Relaxed structures: P42/mnm MgF2(110) on R-3c Ba3W2O9(11-23)

6 cells of MgF2(110) on 1 of Ba3W2O9(11-23), with [1-1-1] along [01-1-1]; the film is strained by +3.9% and −2.2% in the plane and +0.3% along its normal. The learned potential PET-MAD placed the film on the substrate, for up to three pairs of terminations. DFT then relaxed up to 6 Å on each side of the interface, with the rest of the substrate held and the rest of the film rigid, and the same atoms of each slab alone.

The interface (36 Ba, 144 F, 72 Mg, 108 O and 24 W atoms), relaxed in r2SCAN+rVV10:
384
Lattice="7.4355 0 0 -0.5753 16.0933 0 0 0 56" pbc="T T F"
O 3.877 14.626 7.32
O 1.088 14.012 8.191
W 2.544 15.011 8.422
O 2.795 0.661 8.537
O 3.672 3.433 8.601
O 4.86 6.156 8.796
Ba 5.936 13.717 8.86
O -0.318 11.528 9.02
O 4.727 10.418 9.418
Ba 1.237 2.838 9.731
W 4.267 4.713 9.674
O 0.395 9.067 9.746
O 7.195 0.211 9.802
O 2.369 5.433 9.905
Ba 3.358 8.235 9.984
O 3.258 14.51 9.994
W 6.401 10.197 10.139
O 5.875 3.955 10.188
Ba 1.838 12.053 10.352
Ba 4.689 1.318 10.489
Ba 7 6.663 10.524
O 5.688 8.723 11.2
O 3.372 3.56 11.324
O 0.39 14.213 11.327
O 2.017 0.727 11.438
O 4.351 5.903 11.451
W -0.159 15.944 11.452
O 6.909 11.175 11.594
O 0.88 4.427 11.961
W 2.47 5.317 11.97
O 1.944 7.062 12.04
O 6.988 1.618 12.137
O 2.905 9.931 12.066
O 4.106 12.485 12.144
O 5.44 15.367 12.107
Ba 5.589 3.981 13.093
O 4.508 1.24 13.188
W 3.611 11.142 13.232
O 6.708 6.639 13.275
Ba 0.4 9.363 13.255
O 1.713 11.994 13.341
Ba 2.697 14.683 13.256
Ba 6.447 13.122 13.588
O 0.011 15.846 13.553
W 6.114 0.565 13.709
Ba 1.824 2.372 13.737
O 3.057 5.018 13.66
Ba 4.181 7.733 13.781
O 5.177 10.406 13.76
O 6.742 1.835 14.835
O 2.722 10.131 14.824
O 3.723 12.479 14.824
O 5.044 15.319 14.826
O 0.4 4.629 14.934
W -0.087 6.376 14.949
O 1.504 7.246 14.925
O 0.222 11.036 15.432
W 1.813 11.905 15.409
O 1.326 13.652 15.423
O 2.994 0.354 15.522
O 4.117 2.962 15.531
O 5.439 5.803 15.533
O 6.44 8.151 15.533
Ba 2.722 5.148 16.609
O 3.939 7.838 16.578
Ba 4.986 10.553 16.576
Ba -0.118 15.929 16.609
W 3.63 1.622 16.652
O 1.721 2.436 16.739
O 6.137 13.223 16.677
O 0.005 6.337 17.024
W 5.531 7.151 17.111
O 2.449 11.643 17.087
O 5.222 0.935 17.186
Ba 6.439 3.625 17.154
Ba 1.269 8.937 17.154
Ba 3.6 14.313 17.188
O 2.722 0.622 18.23
O 3.723 2.97 18.23
O 5.044 5.811 18.232
O 6.167 8.419 18.241
O -0.176 11.214 18.34
O 0.929 13.831 18.331
W 6.773 12.961 18.355
O 0.222 1.527 18.838
W 1.813 2.397 18.814
O 1.326 4.144 18.829
O 2.419 6.938 18.928
O 3.542 9.547 18.937
O 4.863 12.387 18.939
O 5.864 14.736 18.939
Ba 4.986 1.044 19.982
Ba -0.118 6.42 20.015
Ba 2.147 11.733 20.015
O 3.364 14.422 19.984
O 6.137 3.715 20.083
W 3.055 8.206 20.058
O 1.145 9.021 20.145
O 6.865 12.921 20.43
O 2.449 2.134 20.493
W 4.956 13.736 20.518
Ba 3.6 4.805 20.594
O 4.647 7.519 20.592
Ba 5.864 10.209 20.56
Ba 0.693 15.522 20.56
O 2.147 7.206 21.636
O 3.148 9.555 21.636
O 4.469 12.395 21.638
O 5.592 15.004 21.647
O 7.26 1.705 21.746
O 0.929 4.322 21.737
W 6.773 3.452 21.761
O 7.082 8.111 22.244
W 1.238 8.981 22.221
O 0.751 10.728 22.235
O 3.542 0.038 22.343
O 4.863 2.879 22.345
O 5.864 5.227 22.345
O 1.844 13.523 22.334
Ba 2.229 2.2 23.349
Ba 4.502 7.657 23.311
Ba 6.766 12.995 23.409
W 2.515 14.772 23.436
O 3.412 4.958 23.501
O 0.512 15.534 23.499
O 5.65 10.325 23.589
O 6.867 3.446 23.828
O 1.923 8.729 23.873
O 4.089 14.032 23.939
Ba 5.873 0.793 23.968
W 5.041 4.287 24.004
Ba 3.032 11.331 24.064
Ba 0.848 6.028 24.202
O 2.533 16.078 24.903
O 1.55 13.75 25.02
O 4.519 2.976 25.124
O 5.625 5.571 25.147
O 6.769 8.298 25.288
W 6.276 10.029 25.262
O 0.439 10.912 25.269
O 0.825 1.238 25.53
W 0.641 15.572 25.54
O 6.434 14.786 25.685
O 4.424 9.584 25.855
O 5.453 11.9 25.926
O 2.291 6.921 26.41
O 0.991 4.535 26.572
Ba 3.827 14.157 26.573
O 4.384 0.646 26.931
O 2.994 11.687 27.021
O 1.269 15.294 27.21
Ba 1.601 9.126 27.287
O 6.446 10.06 27.378
Ba 0.302 12.698 27.432
Ba 5.952 3.993 27.51
Ba 5.162 7.497 27.505
W 4.631 11.003 27.528
O 3.801 5.267 27.628
W 1.996 5.545 27.706
O 6.748 1.491 27.814
Ba 1.847 1.896 27.966
W 5.266 0.746 28.426
O 3.998 9.602 28.407
O 1.01 6.76 28.737
O 5.287 12.143 28.771
O 4.719 15.134 28.99
O 1.925 4.265 29.079
O 4.159 1.887 29.266
F 2.242 10.817 29.71
F 1.264 13.514 29.739
F 0.633 0.226 29.837
F 5.462 5.454 29.812
F 3.736 7.761 29.795
F 6.751 2.882 29.943
Mg 0.914 6.797 30.833
F 6.432 7.679 30.805
Mg 3.246 9.443 30.79
F 1.318 8.724 30.878
F 5.119 10.229 30.917
F -0.031 11.371 30.894
Mg 5.569 12.165 30.892
F 1.855 2.22 31.032
Mg 2.233 4.16 31.046
Mg 1.901 12.165 31.024
F 3.765 12.986 30.992
F 6.231 14.025 31.015
Mg 4.404 14.849 31.026
Mg 0.676 14.889 30.998
F 2.589 15.733 30.973
F 5.586 0.675 31.108
Mg 4.596 6.737 31.12
Mg -0.003 1.499 31.175
Mg 3.733 1.556 31.203
Mg 6.026 4.173 31.197
F 0.381 4.969 31.205
F 2.744 6.005 31.225
Mg 6.952 9.501 31.18
F 4.15 3.477 31.301
F 3.977 8.218 32.305
F 2.61 10.787 32.268
F 1.299 13.528 32.325
F 0.615 0.085 32.387
F 6.688 2.786 32.447
F 5.374 5.552 32.427
F 0.864 6.88 32.979
F 5.649 12.145 32.968
F 4.353 14.866 33.013
F 3.611 1.44 33.099
F 2.197 4.083 33.053
F 6.993 9.499 33.067
Mg 0.548 0.094 34.345
F 6.123 0.88 34.342
F 4.782 3.583 34.345
Mg 1.565 5.495 34.265
F 3.429 6.264 34.302
Mg 0.244 8.145 34.343
Mg 3.951 8.167 34.294
F 2.095 8.942 34.325
F 4.483 10.066 34.329
Mg 2.629 10.828 34.278
Mg 6.329 10.849 34.337
F 0.764 11.617 34.292
F 3.155 12.728 34.296
Mg 1.297 13.514 34.311
Mg 5.014 13.506 34.292
F 6.869 14.285 34.324
F 1.835 15.403 34.345
Mg 4.265 0.096 34.355
F 1.072 1.989 34.359
Mg 2.919 2.806 34.355
Mg 6.651 2.795 34.375
F 7.158 4.704 34.362
Mg 5.3 5.489 34.364
F 5.81 7.398 34.353
F 3.584 1.451 35.621
F 2.249 4.133 35.621
F 0.914 6.815 35.621
F 7.014 9.498 35.621
F 5.679 12.18 35.621
F 4.344 14.862 35.621
F 0.536 0.112 36.303
F 6.637 2.794 36.303
F 5.302 5.476 36.303
F 3.967 8.159 36.303
F 2.631 10.841 36.303
F 1.296 13.523 36.303
F 5.448 0.664 37.587
Mg 3.584 1.452 37.588
Mg 7.302 1.452 37.589
F 1.722 2.239 37.589
F 4.113 3.346 37.587
Mg 2.249 4.134 37.588
Mg 5.967 4.134 37.589
F 0.387 4.921 37.589
F 2.778 6.028 37.587
Mg 0.914 6.816 37.588
Mg 4.632 6.816 37.589
F 6.487 7.603 37.589
F 1.443 8.71 37.587
Mg 3.297 9.498 37.589
Mg 7.014 9.499 37.588
F 5.152 10.286 37.589
F 0.107 11.393 37.587
Mg 1.962 12.181 37.589
Mg 5.679 12.181 37.588
F 3.817 12.968 37.589
F 6.208 14.075 37.587
Mg 0.627 14.863 37.589
Mg 4.344 14.863 37.588
F 2.482 15.65 37.589
F 0.534 0.11 38.874
F 6.634 2.792 38.874
F 5.299 5.474 38.874
F 3.964 8.156 38.874
F 2.629 10.839 38.874
F 1.294 13.521 38.874
F 3.587 1.453 39.556
F 2.252 4.135 39.556
F 0.916 6.817 39.556
F 7.017 9.5 39.556
F 5.682 12.182 39.556
F 4.346 14.864 39.556
Mg 0.534 0.111 40.841
Mg 4.252 0.111 40.841
F 6.108 0.898 40.842
F 1.062 2.005 40.839
Mg 2.917 2.793 40.841
Mg 6.634 2.793 40.841
F 4.772 3.58 40.842
F 7.163 4.687 40.839
Mg 1.582 5.475 40.841
Mg 5.299 5.475 40.841
F 3.437 6.262 40.842
F 5.828 7.369 40.839
Mg 0.247 8.157 40.841
Mg 3.964 8.158 40.841
F 2.102 8.945 40.842
F 4.493 10.051 40.839
Mg 2.629 10.84 40.841
Mg 6.347 10.839 40.841
F 0.767 11.627 40.842
F 3.158 12.734 40.839
Mg 1.294 13.522 40.841
Mg 5.012 13.522 40.841
F 6.867 14.309 40.842
F 1.822 15.416 40.839
F 3.584 1.451 42.126
F 2.249 4.133 42.126
F 0.914 6.815 42.126
F 7.014 9.498 42.126
F 5.679 12.18 42.126
F 4.344 14.862 42.126
F 0.536 0.112 42.808
F 6.637 2.794 42.808
F 5.302 5.476 42.808
F 3.967 8.159 42.808
F 2.631 10.841 42.808
F 1.296 13.523 42.808
F 5.455 0.67 44.103
Mg 3.585 1.452 44.142
Mg 7.304 1.453 44.065
F 1.719 2.233 44.108
F 4.12 3.353 44.103
Mg 2.25 4.135 44.142
Mg 5.968 4.135 44.065
F 0.384 4.915 44.108
F 2.784 6.035 44.103
Mg 0.915 6.817 44.142
Mg 4.633 6.817 44.065
F 6.484 7.598 44.108
F 1.449 8.717 44.103
Mg 3.298 9.499 44.065
Mg 7.016 9.499 44.142
F 5.149 10.28 44.108
F 0.114 11.399 44.103
Mg 1.963 12.181 44.065
Mg 5.68 12.181 44.142
F 3.814 12.962 44.108
F 6.215 14.082 44.103
Mg 0.628 14.864 44.065
Mg 4.345 14.863 44.142
F 2.479 15.644 44.108
F 0.536 0.111 45.363
F 6.637 2.793 45.363
F 5.302 5.475 45.363
F 3.967 8.158 45.363
F 2.632 10.84 45.363
F 1.296 13.522 45.363
F 3.583 1.452 46.117
F 2.248 4.135 46.117
F 0.913 6.817 46.117
F 7.013 9.499 46.117
F 5.678 12.181 46.117
F 4.343 14.863 46.117
Mg 0.533 0.11 47.276
Mg 6.634 2.793 47.276
Mg 5.299 5.475 47.276
Mg 3.963 8.157 47.276
Mg 2.628 10.839 47.276
Mg 1.293 13.521 47.276
Mg 4.252 0.113 47.519
F 6.172 0.919 47.487
F 0.999 1.984 47.486
Mg 2.917 2.795 47.519
F 4.837 3.601 47.487
F 7.099 4.666 47.486
Mg 1.582 5.477 47.519
F 3.502 6.284 47.487
F 5.764 7.348 47.486
Mg 0.247 8.159 47.519
F 2.167 8.966 47.487
F 4.429 10.03 47.486
Mg 6.347 10.842 47.519
F 0.832 11.648 47.487
F 3.094 12.713 47.486
Mg 5.012 13.524 47.519
F -0.503 14.33 47.487
F 1.759 15.395 47.486
F 3.588 1.456 48.677
F 2.252 4.138 48.677
F 0.917 6.82 48.677
F 7.018 9.502 48.677
F 5.683 12.184 48.677
F 4.347 14.867 48.677

The strained slab of P42/mnm MgF2(110) alone (144 F and 72 Mg atoms), relaxed in r2SCAN+rVV10:
216
Lattice="7.4355 0 0 -0.5753 16.0933 0 0 0 32" pbc="T T F"
F 0.543 0.106 6.541
F 6.644 2.788 6.541
F 5.309 5.47 6.541
F 3.973 8.153 6.541
F 2.638 10.835 6.541
F 1.303 13.517 6.541
F 5.393 0.637 7.737
Mg 7.31 1.446 7.684
F 1.792 2.255 7.74
F 4.058 3.32 7.738
Mg 5.975 4.129 7.685
F 0.457 4.937 7.74
F 2.723 6.002 7.737
Mg 4.64 6.811 7.684
F 6.558 7.619 7.74
F 1.387 8.684 7.737
Mg 3.305 9.493 7.684
F 5.222 10.301 7.74
F 0.052 11.366 7.737
Mg 1.97 12.175 7.684
F 3.887 12.984 7.74
F 6.153 14.048 7.737
Mg 0.634 14.858 7.684
F 2.552 15.666 7.74
Mg 3.593 1.446 7.933
Mg 2.257 4.128 7.933
Mg 0.922 6.81 7.933
Mg 7.023 9.493 7.933
Mg 5.688 12.175 7.933
Mg 4.352 14.857 7.933
F 0.542 0.105 9.102
F 6.643 2.787 9.102
F 5.307 5.469 9.102
F 3.972 8.152 9.102
F 2.637 10.834 9.102
F 1.302 13.517 9.102
F 3.593 1.446 9.851
F 2.259 4.128 9.85
F 0.924 6.811 9.85
F 7.024 9.493 9.85
F 5.689 12.175 9.85
F 4.353 14.857 9.85
Mg 0.543 0.105 11.074
Mg 4.261 0.105 11.149
F 6.112 0.885 11.114
F 1.075 2.007 11.111
Mg 2.926 2.787 11.149
Mg 6.644 2.787 11.074
F 4.777 3.568 11.114
F 7.175 4.689 11.111
Mg 1.591 5.469 11.149
Mg 5.308 5.47 11.074
F 3.442 6.25 11.114
F 5.84 7.371 11.111
Mg 0.255 8.152 11.149
Mg 3.973 8.152 11.074
F 2.106 8.932 11.114
F 4.505 10.053 11.111
Mg 2.638 10.834 11.074
Mg 6.356 10.834 11.149
F 0.771 11.614 11.114
F 3.17 12.736 11.111
Mg 1.303 13.516 11.074
Mg 5.021 13.516 11.149
F 6.872 14.296 11.114
F 1.835 15.418 11.111
F 3.593 1.445 12.408
F 2.257 4.128 12.408
F 0.922 6.81 12.408
F 7.023 9.492 12.408
F 5.688 12.174 12.408
F 4.352 14.857 12.408
F 0.545 0.106 13.09
F 6.645 2.789 13.09
F 5.31 5.471 13.09
F 3.975 8.153 13.09
F 2.64 10.835 13.09
F 1.305 13.517 13.09
F 5.456 0.658 14.374
Mg 3.592 1.447 14.375
Mg 7.31 1.446 14.375
F 1.731 2.234 14.376
F 4.121 3.34 14.374
Mg 2.257 4.129 14.375
Mg 5.975 4.128 14.375
F 0.395 4.916 14.376
F 2.786 6.023 14.374
Mg 0.922 6.811 14.375
Mg 4.64 6.811 14.375
F 6.496 7.598 14.376
F 1.451 8.705 14.374
Mg 3.305 9.493 14.375
Mg 7.023 9.493 14.375
F 5.161 10.28 14.376
F 0.116 11.387 14.374
Mg 1.97 12.175 14.375
Mg 5.687 12.175 14.375
F 3.826 12.962 14.376
F 6.216 14.069 14.374
Mg 0.635 14.857 14.375
Mg 4.352 14.858 14.375
F 2.49 15.645 14.376
F 0.542 0.104 15.661
F 6.643 2.787 15.661
F 5.308 5.469 15.661
F 3.972 8.151 15.661
F 2.637 10.833 15.661
F 1.302 13.515 15.661
F 3.595 1.448 16.343
F 2.26 4.13 16.343
F 0.925 6.812 16.343
F 7.025 9.494 16.343
F 5.69 12.176 16.343
F 4.355 14.859 16.343
Mg 0.542 0.105 17.628
Mg 4.26 0.105 17.628
F 6.116 0.892 17.629
F 1.071 1.999 17.626
Mg 2.925 2.787 17.628
Mg 6.643 2.788 17.628
F 4.781 3.575 17.629
F 7.171 4.681 17.626
Mg 1.59 5.47 17.628
Mg 5.308 5.47 17.628
F 3.446 6.257 17.629
F 5.836 7.364 17.626
Mg 0.255 8.152 17.628
Mg 3.972 8.152 17.628
F 2.11 8.939 17.629
F 4.501 10.046 17.626
Mg 2.637 10.834 17.628
Mg 6.355 10.834 17.628
F 0.775 11.621 17.629
F 3.166 12.728 17.626
Mg 1.302 13.517 17.628
Mg 5.02 13.516 17.628
F 6.876 14.303 17.629
F 1.831 15.41 17.626
F 3.593 1.445 18.913
F 2.257 4.128 18.913
F 0.922 6.81 18.913
F 7.023 9.492 18.913
F 5.688 12.174 18.913
F 4.352 14.857 18.913
F 0.545 0.106 19.595
F 6.645 2.789 19.595
F 5.31 5.471 19.595
F 3.975 8.153 19.595
F 2.64 10.835 19.595
F 1.305 13.517 19.595
F 5.463 0.665 20.89
Mg 3.594 1.447 20.929
Mg 7.312 1.447 20.852
F 1.727 2.228 20.895
F 4.128 3.347 20.89
Mg 2.259 4.129 20.929
Mg 5.977 4.129 20.852
F 0.392 4.91 20.895
F 2.793 6.029 20.89
Mg 0.923 6.811 20.929
Mg 4.642 6.811 20.852
F 6.492 7.592 20.895
F 1.458 8.712 20.89
Mg 3.307 9.494 20.852
Mg 7.024 9.493 20.929
F 5.157 10.274 20.895
F 0.122 11.394 20.89
Mg 1.971 12.176 20.852
Mg 5.689 12.176 20.929
F 3.822 12.956 20.895
F 6.223 14.076 20.89
Mg 0.636 14.858 20.852
Mg 4.354 14.858 20.929
F 2.487 15.639 20.895
F 0.545 0.105 22.15
F 6.645 2.788 22.15
F 5.31 5.47 22.15
F 3.975 8.152 22.15
F 2.64 10.834 22.15
F 1.305 13.517 22.15
F 3.592 1.447 22.904
F 2.256 4.129 22.904
F 0.921 6.811 22.904
F 7.022 9.494 22.904
F 5.687 12.176 22.904
F 4.351 14.858 22.904
Mg 0.542 0.105 24.062
Mg 6.642 2.787 24.062
Mg 5.307 5.469 24.062
Mg 3.972 8.152 24.062
Mg 2.637 10.834 24.062
Mg 1.302 13.516 24.062
Mg 4.26 0.107 24.306
F 6.181 0.914 24.273
F 1.007 1.978 24.273
Mg 2.925 2.79 24.306
F 4.846 3.596 24.273
F 7.108 4.66 24.273
Mg 1.59 5.472 24.306
F 3.51 6.278 24.273
F 5.773 7.343 24.273
Mg 0.255 8.154 24.306
F 2.175 8.96 24.273
F 4.437 10.025 24.273
Mg 6.355 10.836 24.306
F 0.84 11.643 24.273
F 3.102 12.707 24.273
Mg 5.02 13.518 24.306
F -0.495 14.325 24.273
F 1.767 15.389 24.273
F 3.596 1.45 25.464
F 2.261 4.132 25.464
F 0.926 6.814 25.464
F 7.026 9.497 25.464
F 5.691 12.179 25.464
F 4.356 14.861 25.464
